Relaxed structures from a DFT study of As in place of N at the 180° domain wall on (21-30) in wurtzite GaN

They can include metastable forms and reference structures, such as a clean host or a free molecule. Learned potentials proposed many of the starting structures, and made any amorphous part.

The defect with the wall at one place (AsGa108N107), relaxed in r2SCAN+rVV10:
216
Lattice="10.3488 0 0 0 8.4054 0 -0.0001 2.9988 28.1843" pbc="T T T"
N 2.783 0.249 0.389
N 7.956 0.249 0.392
Ga 4.758 0.264 0.396
Ga 9.93 0.265 0.398
N 0.195 2.033 0.74
Ga 2.17 2.016 0.741
N 5.369 2.033 0.739
Ga 7.343 2.017 0.744
N 2.778 5.662 1.437
Ga 4.757 5.665 1.448
N 7.952 5.662 1.441
Ga 9.931 5.666 1.449
Ga 2.148 7.446 1.738
Ga 7.322 7.446 1.744
N 0.211 7.454 1.749
N 5.385 7.454 1.752
N 2.794 2.657 2.446
Ga 4.734 2.654 2.442
Ga 9.908 2.655 2.44
N 7.968 2.657 2.45
N 0.207 4.444 2.793
N 5.382 4.444 2.794
Ga 2.149 4.451 2.783
Ga 7.324 4.452 2.789
N 2.79 8.059 3.472
Ga 4.735 8.06 3.482
N 7.963 8.058 3.48
Ga 9.908 8.062 3.477
Ga 2.15 1.448 3.824
Ga 7.324 1.449 3.83
N 0.203 1.451 3.822
N 5.377 1.451 3.826
N 2.79 5.052 4.516
Ga 4.737 5.051 4.523
N 7.964 5.052 4.525
Ga 9.91 5.052 4.521
N 0.204 6.854 4.844
Ga 2.152 6.854 4.848
N 5.378 6.852 4.855
Ga 7.326 6.854 4.86
Ga 9.912 2.052 5.549
N 2.792 2.051 5.551
Ga 4.739 2.05 5.555
N 7.964 2.053 5.559
N 0.204 3.848 5.896
Ga 2.152 3.85 5.895
N 5.379 3.849 5.901
Ga 7.326 3.851 5.908
N 2.793 7.456 6.575
Ga 4.74 7.453 6.585
N 7.964 7.458 6.593
Ga 9.911 7.46 6.568
Ga 2.153 0.847 6.93
N 5.378 0.847 6.937
N 0.204 0.85 6.928
Ga 7.325 0.852 6.942
N 2.793 4.449 7.625
Ga 4.743 4.448 7.632
Ga 9.915 4.449 7.627
N 7.967 4.451 7.642
N 0.204 6.253 7.926
Ga 2.15 6.251 7.946
N 5.382 6.25 7.962
Ga 7.325 6.252 7.972
N 2.79 1.445 8.661
Ga 4.739 1.451 8.665
N 7.967 1.45 8.675
Ga 9.913 1.458 8.655
Ga 2.139 3.24 8.994
N 5.391 3.244 9.01
N 0.194 3.254 9.018
Ga 7.338 3.25 9.031
Ga 9.908 6.854 9.645
N 2.81 6.866 9.661
Ga 4.743 6.857 9.688
N 7.964 6.853 9.713
N 0.201 8.636 10.019
Ga 2.144 8.641 10.041
N 5.386 8.646 10.045
Ga 7.322 8.652 10.059
N 2.814 3.834 10.714
Ga 4.742 3.849 10.736
N 7.977 3.859 10.785
Ga 9.927 3.879 10.777
Ga 2.237 5.628 11.002
N 0.26 5.667 10.953
N 5.332 5.641 11.052
Ga 7.315 5.648 11.077
N 2.792 9.236 11.746
Ga 9.903 9.302 11.706
Ga 4.762 9.272 11.755
N 7.936 9.277 11.772
N 0.261 2.603 12.045
Ga 2.228 2.613 12.067
N 5.332 2.648 12.108
Ga 7.309 2.639 12.138
Ga 0.37 6.452 12.698
N 2.328 6.261 12.847
Ga 5.328 6.277 12.895
N 7.282 6.292 12.904
N 10.002 8.117 13.228
Ga 2.865 8.04 13.275
Ga 8.014 8.013 13.263
N 4.819 8.07 13.281
Ga 0.361 2.96 13.936
N 2.326 3.173 13.937
Ga 5.321 3.215 13.973
N 7.28 3.196 13.995
Ga 2.806 5.026 14.278
N 4.766 5.045 14.297
Ga 7.688 5.04 14.3
As 9.941 5.038 14.261
Ga 0.264 8.563 15.014
N 2.206 8.616 14.995
Ga 5.474 8.639 14.992
N 7.414 8.63 14.996
Ga 8.031 2.036 15.33
N 9.98 1.938 15.376
Ga 2.872 2 15.359
N 4.798 2.008 15.373
N 2.292 5.643 16.082
Ga 5.365 5.648 16.071
N 7.294 5.655 16.094
Ga 0.368 5.697 16.287
Ga 8.024 7.427 16.4
Ga 2.878 7.457 16.404
N 4.809 7.468 16.395
N 9.977 7.462 16.474
Ga 0.267 2.633 17.09
N 2.215 2.628 17.079
Ga 5.463 2.631 17.087
N 7.41 2.637 17.078
Ga 8.024 4.447 17.43
Ga 2.874 4.414 17.457
N 4.806 4.417 17.452
N 9.979 4.42 17.522
N 2.223 8.05 18.135
Ga 5.454 8.048 18.13
N 7.399 8.05 18.132
Ga 0.273 8.08 18.178
Ga 2.865 9.848 18.478
N 4.813 9.847 18.477
Ga 8.038 9.851 18.475
N 9.983 9.867 18.502
Ga 0.273 5.035 19.232
N 2.222 5.04 19.178
Ga 5.455 5.041 19.172
N 7.4 5.043 19.173
Ga 2.864 6.842 19.515
N 4.812 6.842 19.51
Ga 8.037 6.846 19.516
N 9.987 6.846 19.536
Ga 5.451 10.448 20.208
N 7.398 10.45 20.208
Ga 0.277 10.458 20.227
N 2.226 10.451 20.21
Ga 2.868 3.843 20.562
N 4.814 3.843 20.556
Ga 8.035 3.844 20.558
N 9.981 3.839 20.597
N 2.227 7.447 21.246
Ga 5.451 7.446 21.242
N 7.399 7.448 21.246
Ga 0.278 7.45 21.262
Ga 2.866 9.247 21.591
N 4.813 9.246 21.59
Ga 8.039 9.248 21.591
N 9.987 9.248 21.601
Ga 0.279 4.447 22.31
N 2.227 4.448 22.289
Ga 5.452 4.445 22.285
N 7.398 4.448 22.287
Ga 2.867 6.247 22.63
N 4.814 6.245 22.627
Ga 8.039 6.247 22.63
N 9.987 6.247 22.64
Ga 5.452 9.849 23.322
Ga 0.277 9.85 23.331
N 2.227 9.851 23.323
N 7.401 9.851 23.323
Ga 2.869 3.244 23.664
N 4.815 3.244 23.665
Ga 8.041 3.245 23.664
N 9.987 3.243 23.68
N 2.227 6.847 24.358
Ga 5.454 6.85 24.355
N 7.401 6.847 24.359
Ga 0.28 6.852 24.364
Ga 2.87 8.644 24.698
N 4.815 8.646 24.704
Ga 8.043 8.644 24.699
N 9.989 8.647 24.71
Ga 0.281 3.847 25.407
Ga 5.455 3.847 25.398
N 2.222 3.854 25.391
N 7.396 3.854 25.392
Ga 2.87 5.644 25.742
N 4.811 5.642 25.735
Ga 8.044 5.645 25.743
N 9.984 5.642 25.74
N 2.219 9.25 26.429
N 7.393 9.25 26.431
Ga 0.281 9.258 26.444
Ga 5.456 9.257 26.44
Ga 2.848 11.038 26.735
N 4.827 11.041 26.745
Ga 8.021 11.038 26.737
N 9.999 11.041 26.75
Ga 0.26 6.284 27.444
N 2.235 6.266 27.444
Ga 5.434 6.282 27.441
N 7.409 6.266 27.445
Ga 2.848 8.035 27.785
N 4.822 8.05 27.792
Ga 8.021 8.035 27.788
N 9.995 8.05 27.795

The defect with the wall at one place (AsGa108N107), relaxed in r2SCAN+rVV10:
216
Lattice="10.3488 0 0 0 8.4054 0 -0.0001 2.9988 28.1843" pbc="T T T"
N 2.78 0.248 0.391
N 7.952 0.249 0.389
Ga 4.754 0.265 0.399
Ga 9.927 0.265 0.398
N 0.191 2.033 0.74
Ga 2.166 2.015 0.743
N 5.364 2.034 0.741
Ga 7.339 2.016 0.742
N 2.772 5.662 1.437
Ga 4.751 5.666 1.45
N 7.945 5.662 1.436
Ga 9.925 5.667 1.447
Ga 2.142 7.446 1.741
Ga 7.315 7.446 1.74
N 0.205 7.454 1.749
N 5.378 7.455 1.756
N 2.785 2.657 2.449
Ga 4.726 2.655 2.443
N 7.959 2.657 2.448
Ga 9.9 2.656 2.439
N 0.198 4.445 2.791
N 5.372 4.446 2.797
Ga 2.14 4.451 2.784
Ga 7.314 4.452 2.784
N 2.779 8.058 3.477
Ga 4.723 8.061 3.486
N 7.952 8.059 3.474
Ga 9.897 8.063 3.474
Ga 2.138 1.448 3.827
Ga 7.311 1.449 3.827
N 0.191 1.452 3.821
N 5.365 1.452 3.829
N 2.776 5.053 4.518
Ga 4.722 5.053 4.525
N 7.95 5.054 4.519
Ga 9.897 5.054 4.517
N 0.19 6.855 4.841
Ga 2.139 6.855 4.856
N 5.362 6.853 4.862
Ga 7.31 6.856 4.853
Ga 9.896 2.053 5.546
N 2.775 2.052 5.555
Ga 4.722 2.051 5.559
N 7.948 2.055 5.554
N 0.187 3.849 5.891
Ga 2.134 3.851 5.896
N 5.361 3.85 5.903
Ga 7.308 3.853 5.899
N 2.773 7.457 6.588
Ga 4.719 7.457 6.592
N 7.945 7.461 6.582
Ga 9.893 7.464 6.561
Ga 2.134 0.85 6.936
N 0.185 0.853 6.926
N 5.357 0.85 6.944
Ga 7.305 0.854 6.936
N 2.771 4.449 7.625
Ga 4.718 4.449 7.633
N 7.943 4.456 7.63
Ga 9.891 4.451 7.617
N 0.188 6.251 7.916
Ga 2.134 6.249 7.965
N 5.351 6.251 7.975
Ga 7.297 6.257 7.957
N 2.768 1.451 8.671
Ga 4.718 1.451 8.678
N 7.944 1.457 8.666
Ga 9.893 1.463 8.653
N 0.175 3.261 9.007
Ga 2.121 3.252 9.003
N 5.361 3.252 9.018
Ga 7.308 3.255 9.014
Ga 9.88 6.867 9.612
N 2.764 6.843 9.699
Ga 4.706 6.854 9.706
N 7.934 6.861 9.682
N 0.175 8.644 10.014
Ga 2.123 8.636 10.039
Ga 7.297 8.657 10.041
N 5.355 8.648 10.06
N 2.775 3.865 10.725
Ga 4.713 3.854 10.748
N 7.947 3.866 10.753
Ga 9.896 3.87 10.755
N 0.177 5.686 10.982
N 5.335 5.65 11.097
Ga 2.119 5.652 11.101
Ga 7.267 5.659 11.058
Ga 9.886 9.289 11.733
N 2.787 9.206 11.772
Ga 4.717 9.243 11.804
N 7.944 9.275 11.775
N 0.243 2.609 12.027
Ga 2.225 2.609 12.054
N 5.317 2.638 12.109
Ga 7.298 2.654 12.105
Ga 9.819 6.47 12.576
N 2.76 6.237 12.823
Ga 4.728 6.272 12.832
N 7.859 6.31 12.754
N 0.173 8.145 13.131
Ga 7.299 8.077 13.146
Ga 2.149 8.015 13.156
N 5.332 8.056 13.188
Ga 0.373 2.927 13.918
N 2.346 3.129 13.927
Ga 5.36 3.231 13.969
N 7.329 3.224 13.959
Ga 2.782 4.979 14.331
N 4.792 5.023 14.329
Ga 7.837 5.043 14.277
As 10.163 5.053 14.294
N 2.229 8.595 15.018
Ga 5.451 8.644 15.04
N 7.43 8.643 15.006
Ga 0.251 8.56 15.051
Ga 2.895 1.97 15.345
Ga 8.045 2.04 15.307
N 9.989 1.94 15.374
N 4.822 2.017 15.37
N 2.329 5.634 16.128
Ga 5.414 5.636 16.053
N 7.347 5.656 16.05
Ga 0.411 5.714 16.355
Ga 2.906 7.447 16.404
N 4.833 7.449 16.406
Ga 8.04 7.434 16.383
N 9.987 7.462 16.495
Ga 0.296 2.634 17.088
N 2.243 2.621 17.073
Ga 5.49 2.63 17.088
N 7.436 2.641 17.065
Ga 8.05 4.449 17.416
Ga 2.917 4.399 17.476
N 4.849 4.417 17.455
N 10.001 4.414 17.538
N 2.245 8.044 18.14
Ga 5.478 8.044 18.138
N 7.421 8.049 18.127
Ga 0.298 8.087 18.193
Ga 2.885 9.843 18.477
N 4.835 9.844 18.475
Ga 8.059 9.852 18.465
N 10.005 9.873 18.502
Ga 0.296 5.03 19.247
N 2.245 5.033 19.189
Ga 5.481 5.039 19.175
N 7.425 5.045 19.163
Ga 2.884 6.838 19.519
N 4.832 6.838 19.514
Ga 8.059 6.847 19.511
N 10.009 6.844 19.541
N 2.245 10.448 20.21
Ga 5.47 10.446 20.207
N 7.417 10.449 20.201
Ga 0.296 10.458 20.229
Ga 2.888 3.838 20.57
N 4.834 3.84 20.558
Ga 8.052 3.843 20.553
N 9.997 3.836 20.605
N 2.243 7.445 21.25
Ga 5.468 7.444 21.245
N 7.416 7.447 21.243
Ga 0.294 7.449 21.267
Ga 2.881 9.244 21.593
N 4.829 9.244 21.59
Ga 8.053 9.248 21.587
N 10.002 9.247 21.601
Ga 0.293 4.445 22.317
N 2.24 4.445 22.294
Ga 5.467 4.444 22.288
N 7.412 4.447 22.283
Ga 2.88 6.245 22.633
N 4.827 6.244 22.628
Ga 8.052 6.246 22.628
N 10 6.245 22.642
Ga 0.288 9.849 23.332
N 2.238 9.849 23.323
Ga 5.463 9.848 23.323
N 7.412 9.85 23.319
Ga 2.88 3.242 23.668
N 4.825 3.242 23.667
Ga 8.051 3.244 23.662
N 9.997 3.241 23.683
N 2.236 6.846 24.36
Ga 5.463 6.849 24.356
N 7.409 6.846 24.357
Ga 0.288 6.851 24.366
Ga 2.877 8.643 24.7
N 4.823 8.646 24.704
Ga 8.051 8.643 24.697
N 9.996 8.646 24.71
Ga 0.286 3.846 25.41
Ga 5.461 3.846 25.4
N 2.228 3.852 25.393
N 7.401 3.853 25.389
Ga 2.875 5.643 25.745
N 4.815 5.641 25.735
Ga 8.048 5.644 25.743
N 9.989 5.641 25.741
N 2.222 9.249 26.43
N 7.396 9.249 26.427
Ga 0.284 9.258 26.445
Ga 5.459 9.257 26.442
Ga 2.85 11.036 26.738
N 4.829 11.041 26.748
Ga 8.023 11.037 26.735
N 10.002 11.04 26.751
Ga 0.26 6.284 27.445
N 2.236 6.265 27.446
Ga 5.434 6.283 27.442
N 7.409 6.265 27.444
Ga 2.847 8.034 27.787
Ga 8.02 8.034 27.785
N 4.822 8.051 27.794
N 9.995 8.05 27.794

The defect with the wall at one place (AsGa108N107), relaxed in r2SCAN+rVV10:
216
Lattice="10.3488 0 0 0 8.4054 0 -0.0001 2.9988 28.1843" pbc="T T T"
N 2.783 0.247 0.394
N 7.955 0.248 0.391
Ga 4.757 0.265 0.4
Ga 9.93 0.265 0.401
N 0.194 2.033 0.741
Ga 2.169 2.015 0.745
N 5.366 2.035 0.742
Ga 7.342 2.015 0.742
N 2.774 5.661 1.44
N 7.947 5.661 1.438
Ga 9.927 5.667 1.45
Ga 4.753 5.666 1.451
Ga 2.144 7.446 1.744
Ga 7.316 7.446 1.74
N 0.207 7.454 1.752
N 5.38 7.455 1.757
Ga 4.727 2.655 2.443
N 7.961 2.657 2.449
Ga 9.901 2.655 2.44
N 2.787 2.657 2.452
N 0.2 4.445 2.794
N 5.373 4.445 2.798
Ga 2.142 4.451 2.788
Ga 7.315 4.451 2.785
N 2.779 8.058 3.481
Ga 4.724 8.061 3.486
N 7.953 8.058 3.476
Ga 9.898 8.062 3.477
Ga 2.139 1.449 3.83
Ga 7.311 1.448 3.826
N 0.192 1.451 3.821
N 5.365 1.452 3.829
N 2.776 5.053 4.524
Ga 4.721 5.053 4.526
N 7.95 5.052 4.519
Ga 9.897 5.053 4.519
N 0.19 6.853 4.845
Ga 2.138 6.855 4.86
N 5.362 6.853 4.861
Ga 7.31 6.854 4.852
Ga 9.895 2.053 5.545
N 2.774 2.053 5.559
Ga 4.721 2.051 5.557
N 7.948 2.053 5.553
N 0.186 3.848 5.893
Ga 2.134 3.852 5.904
N 5.359 3.85 5.904
Ga 7.306 3.85 5.898
N 2.771 7.458 6.594
Ga 4.718 7.456 6.591
N 7.944 7.457 6.582
Ga 9.893 7.461 6.565
N 5.356 0.849 6.941
Ga 7.303 0.85 6.932
N 0.183 0.852 6.925
Ga 2.131 0.852 6.94
Ga 9.889 4.449 7.617
N 2.768 4.452 7.638
Ga 4.715 4.45 7.634
N 7.941 4.45 7.628
N 0.187 6.248 7.923
Ga 2.132 6.253 7.975
N 5.35 6.252 7.972
Ga 7.296 6.251 7.955
Ga 9.887 1.46 8.648
N 2.766 1.457 8.672
Ga 4.714 1.45 8.672
N 7.939 1.45 8.662
Ga 7.3 3.249 9.012
N 0.173 3.257 9.008
Ga 2.121 3.255 9.024
N 5.351 3.25 9.018
Ga 9.886 6.859 9.623
N 2.761 6.855 9.712
Ga 4.705 6.854 9.704
N 7.938 6.85 9.679
N 0.181 8.643 10.003
Ga 7.292 8.644 10.034
Ga 2.128 8.657 10.05
N 5.347 8.651 10.055
N 7.938 3.846 10.748
Ga 4.694 3.851 10.746
Ga 9.885 3.873 10.739
N 2.748 3.855 10.761
Ga 7.266 5.641 11.045
N 0.18 5.685 11.006
N 5.335 5.646 11.079
Ga 2.132 5.66 11.114
Ga 9.893 9.257 11.714
N 7.948 9.245 11.76
N 2.765 9.261 11.787
Ga 4.701 9.251 11.793
N 0.193 2.612 12.064
N 5.345 2.639 12.111
Ga 7.271 2.622 12.107
Ga 2.139 2.656 12.167
Ga 9.783 6.449 12.61
N 2.838 6.263 12.836
Ga 4.771 6.263 12.84
N 7.863 6.275 12.762
Ga 2.167 8.037 13.15
N 0.181 8.128 13.124
Ga 7.297 8.06 13.135
N 5.334 8.071 13.166
Ga 9.81 2.953 13.79
N 7.835 3.144 13.859
N 2.848 3.24 13.862
Ga 4.816 3.254 13.862
N 5.392 5.048 14.21
Ga 7.404 5.008 14.192
Ga 2.343 5.043 14.262
As 0.018 5.058 14.269
Ga 0.263 8.589 15.038
N 2.239 8.627 15.009
Ga 5.44 8.645 15.022
N 7.413 8.584 15.008
N 9.947 1.92 15.404
Ga 2.869 2.002 15.356
N 4.853 2.018 15.374
Ga 7.967 1.954 15.399
Ga 5.462 5.643 16.067
N 7.432 5.621 16.058
N 2.347 5.665 16.142
Ga 0.388 5.725 16.39
N 4.844 7.443 16.395
Ga 8.07 7.402 16.381
Ga 2.916 7.466 16.401
N 10.01 7.481 16.493
Ga 0.294 2.636 17.069
N 2.242 2.641 17.073
Ga 5.48 2.635 17.087
N 7.419 2.636 17.103
N 4.856 4.427 17.442
Ga 8.074 4.435 17.428
Ga 2.924 4.421 17.468
N 10.016 4.406 17.558
Ga 5.488 8.047 18.131
N 7.432 8.038 18.121
N 2.256 8.058 18.141
Ga 0.309 8.097 18.196
N 4.837 9.845 18.476
Ga 8.068 9.838 18.483
Ga 2.889 9.854 18.478
N 10.012 9.879 18.505
N 2.259 5.04 19.192
Ga 5.491 5.042 19.173
N 7.434 5.04 19.169
Ga 0.311 5.03 19.261
Ga 2.895 6.846 19.517
N 4.843 6.841 19.509
Ga 8.068 6.842 19.512
N 10.019 6.845 19.54
Ga 5.476 10.445 20.207
N 7.423 10.445 20.21
Ga 0.303 10.461 20.232
N 2.252 10.455 20.212
Ga 2.898 3.843 20.572
N 4.843 3.841 20.555
Ga 8.059 3.841 20.559
N 10.005 3.837 20.614
N 2.251 7.448 21.249
Ga 5.476 7.446 21.243
N 7.424 7.445 21.244
Ga 0.302 7.45 21.268
Ga 2.888 9.248 21.593
N 4.835 9.245 21.591
Ga 8.061 9.245 21.594
N 10.01 9.248 21.604
Ga 0.3 4.446 22.323
N 2.248 4.448 22.297
Ga 5.473 4.444 22.287
N 7.419 4.446 22.288
Ga 2.887 6.248 22.634
N 4.834 6.245 22.627
Ga 8.059 6.245 22.63
N 10.007 6.247 22.644
Ga 0.294 9.85 23.335
Ga 5.469 9.848 23.324
N 7.418 9.849 23.323
N 2.244 9.85 23.325
Ga 2.886 3.243 23.67
N 4.831 3.243 23.667
Ga 8.057 3.243 23.666
N 10.003 3.241 23.687
N 2.241 6.847 24.361
Ga 5.469 6.85 24.356
N 7.415 6.846 24.358
Ga 0.294 6.852 24.368
Ga 2.883 8.643 24.701
N 4.828 8.646 24.706
Ga 8.056 8.643 24.701
N 10.002 8.646 24.713
Ga 0.291 3.846 25.414
Ga 5.465 3.846 25.401
N 2.233 3.853 25.395
N 7.406 3.853 25.392
Ga 2.88 5.644 25.746
N 4.82 5.642 25.736
Ga 8.053 5.643 25.744
N 9.994 5.641 25.743
N 2.227 9.249 26.431
N 7.4 9.249 26.43
Ga 0.289 9.258 26.448
Ga 5.463 9.258 26.443
Ga 2.855 11.036 26.74
N 4.833 11.042 26.749
Ga 8.027 11.037 26.737
N 10.006 11.04 26.755
Ga 0.264 6.284 27.447
N 2.24 6.264 27.447
Ga 5.437 6.284 27.443
N 7.412 6.265 27.445
Ga 2.85 8.034 27.789
Ga 8.024 8.033 27.787
N 4.825 8.051 27.796
N 9.998 8.05 27.797

The defect with the wall at one place (AsGa108N107), relaxed in r2SCAN+rVV10:
216
Lattice="10.3488 0 0 0 8.4054 0 -0.0001 2.9988 28.1843" pbc="T T T"
N 2.783 0.248 0.394
N 7.954 0.248 0.39
Ga 4.757 0.266 0.4
Ga 9.93 0.266 0.401
N 0.194 2.034 0.742
Ga 2.169 2.015 0.746
N 5.366 2.036 0.742
Ga 7.342 2.016 0.743
N 2.774 5.661 1.442
N 7.947 5.661 1.438
Ga 4.753 5.666 1.452
Ga 9.927 5.667 1.451
Ga 2.144 7.446 1.744
Ga 7.316 7.446 1.74
N 0.206 7.454 1.752
N 5.379 7.455 1.757
Ga 4.726 2.654 2.444
N 7.96 2.656 2.449
Ga 9.901 2.655 2.441
N 2.786 2.656 2.453
N 0.199 4.444 2.795
N 5.373 4.445 2.799
Ga 2.141 4.451 2.789
Ga 7.315 4.45 2.785
N 2.778 8.057 3.481
Ga 4.723 8.06 3.486
N 7.952 8.058 3.475
Ga 9.898 8.061 3.477
Ga 2.138 1.448 3.831
Ga 7.311 1.447 3.826
N 0.191 1.451 3.823
N 5.364 1.451 3.83
N 2.775 5.051 4.526
Ga 4.721 5.051 4.527
N 7.949 5.051 4.52
Ga 9.896 5.052 4.521
N 0.189 6.853 4.845
Ga 2.137 6.854 4.861
N 5.361 6.852 4.861
Ga 7.309 6.853 4.852
Ga 9.894 2.051 5.547
Ga 4.72 2.05 5.559
N 2.773 2.051 5.561
N 7.946 2.051 5.554
N 0.185 3.846 5.896
N 5.358 3.849 5.906
Ga 7.305 3.849 5.898
Ga 2.133 3.85 5.907
N 2.77 7.456 6.594
Ga 4.716 7.455 6.59
N 7.943 7.456 6.58
Ga 9.891 7.46 6.564
N 5.355 0.847 6.942
Ga 7.302 0.848 6.934
N 0.182 0.85 6.927
Ga 2.13 0.85 6.943
N 2.766 4.449 7.642
Ga 4.713 4.447 7.636
N 7.939 4.448 7.629
Ga 9.888 4.446 7.621
N 0.185 6.247 7.921
N 5.348 6.25 7.97
Ga 7.294 6.249 7.953
Ga 2.131 6.251 7.974
Ga 4.712 1.448 8.673
N 7.937 1.447 8.665
N 2.764 1.453 8.676
Ga 9.886 1.459 8.651
N 5.348 3.247 9.021
Ga 7.298 3.246 9.011
N 0.171 3.254 9.014
Ga 2.119 3.252 9.029
Ga 9.884 6.859 9.62
N 7.936 6.849 9.676
N 2.759 6.853 9.711
Ga 4.701 6.851 9.7
N 0.179 8.641 10.009
Ga 7.292 8.641 10.041
N 5.346 8.646 10.055
Ga 2.127 8.654 10.058
N 7.935 3.846 10.747
Ga 4.693 3.845 10.752
N 2.746 3.852 10.768
Ga 9.885 3.865 10.751
Ga 7.263 5.643 11.04
N 0.179 5.682 10.998
N 5.333 5.643 11.072
Ga 2.131 5.661 11.115
Ga 9.888 9.264 11.716
N 2.759 9.249 11.797
Ga 4.7 9.248 11.787
N 7.94 9.236 11.768
N 0.184 2.615 12.087
N 5.337 2.639 12.124
Ga 7.268 2.619 12.098
Ga 2.134 2.649 12.165
Ga 9.776 6.441 12.593
N 2.837 6.265 12.833
Ga 4.773 6.254 12.831
N 7.853 6.281 12.755
N 0.191 8.122 13.135
Ga 2.141 8.038 13.193
N 5.357 8.068 13.184
Ga 7.285 8.067 13.186
Ga 9.793 2.93 13.848
N 7.869 3.14 13.854
N 2.845 3.215 13.899
Ga 4.779 3.228 13.897
N 5.383 5.034 14.199
Ga 7.4 5.011 14.176
Ga 2.345 5.046 14.253
As 0.017 5.056 14.252
N 2.773 8.64 14.918
N 7.97 8.605 14.909
Ga 9.954 8.582 14.929
Ga 4.748 8.673 14.905
N 0.202 1.94 15.299
Ga 2.18 2.018 15.259
N 5.363 2.026 15.285
Ga 7.325 1.965 15.27
N 7.424 5.614 16.043
Ga 5.459 5.651 16.049
N 2.339 5.657 16.135
Ga 0.381 5.733 16.37
Ga 2.9 7.44 16.446
N 4.868 7.438 16.403
Ga 8.037 7.379 16.422
N 10.012 7.471 16.515
Ga 0.279 2.649 17.125
N 2.258 2.649 17.104
Ga 5.464 2.649 17.123
N 7.448 2.632 17.096
N 4.855 4.438 17.436
Ga 8.074 4.425 17.413
Ga 2.925 4.417 17.463
N 10.013 4.42 17.554
Ga 5.487 8.05 18.119
N 7.425 8.043 18.13
Ga 0.31 8.098 18.191
N 2.253 8.063 18.152
N 4.836 9.843 18.478
Ga 8.067 9.843 18.468
Ga 2.893 9.859 18.475
N 10.007 9.873 18.515
N 2.26 5.045 19.19
Ga 5.492 5.05 19.17
N 7.435 5.042 19.159
Ga 0.313 5.039 19.258
Ga 2.897 6.846 19.526
N 4.844 6.848 19.509
Ga 8.071 6.84 19.516
N 10.02 6.851 19.544
Ga 5.48 10.448 20.211
N 7.425 10.446 20.204
Ga 0.306 10.463 20.239
N 2.254 10.455 20.215
Ga 2.898 3.846 20.569
N 4.844 3.845 20.55
Ga 8.06 3.843 20.552
N 10.006 3.841 20.61
Ga 5.477 7.448 21.242
N 7.425 7.447 21.244
Ga 0.303 7.453 21.27
N 2.252 7.451 21.254
N 4.837 9.248 21.591
Ga 8.062 9.248 21.591
Ga 2.889 9.251 21.595
N 10.011 9.25 21.607
Ga 0.301 4.449 22.321
N 2.249 4.45 22.295
Ga 5.475 4.447 22.285
N 7.42 4.448 22.283
Ga 2.888 6.249 22.636
N 4.835 6.247 22.626
Ga 8.059 6.247 22.63
N 10.008 6.248 22.645
Ga 5.47 9.85 23.325
Ga 0.295 9.852 23.337
N 2.245 9.852 23.327
N 7.419 9.851 23.322
Ga 2.887 3.245 23.669
N 4.832 3.246 23.665
Ga 8.058 3.246 23.663
N 10.004 3.243 23.686
N 2.242 6.848 24.363
N 7.416 6.847 24.358
Ga 0.295 6.853 24.369
Ga 5.469 6.851 24.356
Ga 2.884 8.645 24.703
N 4.829 8.647 24.705
Ga 8.057 8.644 24.7
N 10.002 8.648 24.714
Ga 0.292 3.848 25.413
Ga 5.466 3.848 25.4
N 2.234 3.854 25.395
N 7.407 3.854 25.39
Ga 2.881 5.645 25.747
N 4.821 5.643 25.735
Ga 8.054 5.645 25.744
N 9.994 5.643 25.743
N 2.227 9.25 26.433
N 7.401 9.25 26.429
Ga 0.289 9.259 26.449
Ga 5.463 9.259 26.444
Ga 2.855 11.038 26.739
N 4.834 11.043 26.748
Ga 8.028 11.038 26.736
N 10.007 11.041 26.754
Ga 0.264 6.285 27.448
N 2.24 6.265 27.449
Ga 5.438 6.285 27.443
N 7.413 6.265 27.445
Ga 2.85 8.034 27.79
Ga 8.024 8.034 27.787
N 4.825 8.053 27.796
N 9.999 8.051 27.797
